Relaxed surfaces of La2NFSe (P21/m)

Miller indices refer to the conventional cell with roughly a = 7.2 Å, b = 4.1 Å, c = 7.2 Å, beta = 90.5°. A slab's termination, or an adsorbate's site, needn't be the most stable one. Unless it was free, the lattice is the bulk crystal's, which may come from another functional.

A (100) slab (4 F, 8 La, 4 N and 4 Se atoms), relaxed in r2SCAN:
20
Lattice="4.1542 0 0 0 7.1501 0 0 0 31.2202" pbc="T T F"
F 1.039 4.584 8.072
La 3.116 5.373 8.965
Se 1.039 0.243 9.915
N 3.116 4.436 10.971
La 3.116 2.082 11.463
La 1.039 5.062 12.232
N 1.039 2.743 12.685
Se 3.116 7.027 13.77
La 1.039 1.923 14.781
F 1.039 4.427 15.32
F 3.116 2.718 15.9
La 3.116 5.222 16.439
Se 1.039 0.118 17.451
N 3.116 4.402 18.536
La 3.116 2.083 18.988
La 1.039 5.062 19.757
N 1.039 2.709 20.25
Se 3.116 6.902 21.306
La 1.039 1.771 22.255
F 3.116 2.561 23.149

A (11-1) slab (8 F, 16 La, 8 N and 8 Se atoms), relaxed in r2SCAN:
40
Lattice="8.2693 0 0 2.0824 8.249 0 0 0 27.4117" pbc="T T F"
F 5.336 3.148 7.979
N 6.453 6.983 8.362
La 7.05 4.899 8.566
Se 8.754 2.066 8.658
Se 1.632 6.127 8.768
La 5.897 0.504 8.87
La 4.469 7.783 9.132
La 3.168 3.333 9.167
N 3.843 1.292 9.839
F 4.905 5.018 9.951
F 7.468 4.722 11.018
N 6.466 0.305 11.231
La 9.2 6.461 11.736
La 8.008 2.058 12.009
Se 2.517 3.699 12.098
Se 3.73 7.683 12.089
La 4.432 1.104 12.2
La 5.312 4.912 12.396
N 5.989 2.855 12.98
F 7.053 6.582 13.126
F 9.559 6.362 14.286
N 8.541 1.841 14.432
La 3.031 8.033 15.016
La 1.829 3.592 15.212
Se 3.743 0.997 15.314
Se 4.613 5.262 15.322
La 6.522 2.638 15.403
La 7.412 6.484 15.676
N 8.064 4.391 16.181
F 9.144 8.223 16.394
F 3.438 7.926 17.461
N 2.418 3.404 17.573
La 3.092 1.363 18.245
La 3.874 5.161 18.279
La 8.633 4.192 18.542
Se 6.711 6.818 18.644
Se 5.776 2.629 18.754
La 9.563 8.045 18.846
N 1.89 5.962 19.049
F 0.925 1.548 19.433

A (10-1) slab (6 F, 12 La, 6 N and 6 Se atoms), relaxed in r2SCAN:
30
Lattice="4.1542 0 0 0 10.3113 0 0 0 30.3586" pbc="T T F"
F 1.039 5.34 8.037
La 3.116 1.703 8.817
Se 3.116 8.911 8.78
La 3.116 5.774 9.177
N 1.039 1.326 9.941
N 3.116 3.639 10.061
La 1.039 9.482 10.84
La 1.039 3.252 11.384
Se 1.039 6.39 11.356
F 3.116 9.173 12.306
F 1.039 0.605 12.985
Se 3.116 3.524 13.825
La 3.116 6.768 13.799
La 3.116 0.349 14.384
N 1.039 6.274 15.066
N 3.116 8.611 15.293
La 1.039 4.225 15.974
Se 1.039 1.05 16.533
La 1.039 8.117 16.56
F 3.116 3.969 17.373
F 1.039 5.712 18.052
La 3.116 1.322 18.974
Se 3.116 8.495 19.003
La 3.116 5.403 19.519
N 1.039 0.935 20.298
N 3.116 3.248 20.417
La 1.039 9.111 21.182
La 1.039 2.871 21.542
Se 1.039 5.973 21.579
F 3.116 9.545 22.321
